Relaxed crystal structures

Nb32ON40 (Cm), no spin, relaxed in r2SCAN:
{"group": "Im", "cell": {"a": 9.751, "b": 17.131, "c": 9.752, "beta": 89.91}, "sites": [["Nb", "2a", 0.1842, 0, 0.0802], ["Nb", "2a", 0.9135, 0, 0.1878], ["Nb", "2a", 0.806, 0, 0.9118], ["Nb", "2a", 0.0863, 0, 0.8035], ["Nb", "2a", 0.691, 0, 0.5877], ["Nb", "2a", 0.4091, 0, 0.6924], ["Nb", "2a", 0.2995, 0, 0.4092], ["Nb", "2a", 0.5951, 0, 0.3044], ["N", "4b", -0.002, 0.0422, -0.0044], ["N", "2a", 0.4974, 0, 0.4969], ["O", "2a", 0.3842, 0, 0.1968], ["N", "2a", 0.7977, 0, 0.3863], ["N", "2a", 0.6095, 0, 0.7989], ["N", "2a", 0.1996, 0, 0.606], ["N", "2a", 0.8909, 0, 0.6998], ["N", "2a", 0.2962, 0, 0.8904], ["N", "2a", 0.107, 0, 0.2929], ["N", "2a", 0.7014, 0, 0.1052], ["Nb", "4b", 0.6902, 0.1254, 0.0866], ["Nb", "4b", 0.4125, 0.1311, 0.1923], ["Nb", "4b", 0.3062, 0.1248, 0.9064], ["Nb", "4b", 0.588, 0.1253, 0.8001], ["Nb", "4b", 0.1962, 0.1262, 0.5847], ["Nb", "4b", 0.9105, 0.1236, 0.6899], ["Nb", "4b", 0.8023, 0.1261, 0.4093], ["Nb", "4b", 0.0894, 0.1257, 0.306], ["N", "4b", 0.4982, 0.1242, -0.0035], ["N", "4b", -0.001, 0.1243, 0.4976], ["N", "4b", 0.8877, 0.1255, 0.2055], ["N", "4b", 0.3029, 0.1245, 0.3881], ["N", "4b", 0.111, 0.1268, 0.7884], ["N", "4b", 0.6975, 0.1254, 0.6052], ["N", "4b", 0.3921, 0.1253, 0.6947], ["N", "4b", 0.791, 0.126, 0.886], ["N", "4b", 0.6064, 0.1243, 0.3003], ["N", "4b", 0.2084, 0.1252, 0.1084], ["Nb", "4b", 0.1914, 0.2502, 0.0858], ["Nb", "4b", 0.9095, 0.2502, 0.1909], ["Nb", "4b", 0.8053, 0.2516, 0.9066], ["Nb", "4b", 0.0899, 0.2529, 0.8033], ["N", "4b", -0.0012, 0.248, -0.0032], ["N", "4b", 0.3925, 0.2516, 0.1962], ["N", "4b", 0.7989, 0.2507, 0.3894], ["N", "4b", 0.6064, 0.2503, 0.7965], ["N", "4b", 0.1998, 0.2507, 0.6037]]}

Nb32CN39 (I4/m), no spin, relaxed in r2SCAN:
{"group": "I4/m", "cell": {"a": 9.752, "c": 17.092}, "sites": [["C", "2a", 0, 0, 0], ["N", "2b", 0, 0, 0.5], ["Nb", "8h", 0.1931, 0.0889, 0], ["Nb", "8h", 0.6929, 0.5907, 0], ["N", "8h", 0.3954, 0.2007, 0], ["N", "8h", 0.8918, 0.701, 0], ["Nb", "16i", 0.6942, 0.0895, 0.125], ["Nb", "16i", 0.1942, 0.5882, 0.1246], ["N", "8g", 0, 0.5, 0.1251], ["N", "16i", 0.8915, 0.2026, 0.1252], ["N", "16i", 0.3919, 0.7001, 0.125], ["Nb", "16i", 0.1942, 0.0893, 0.2499], ["N", "4e", 0, 0, 0.2496], ["N", "16i", 0.3922, 0.2007, 0.25]]}
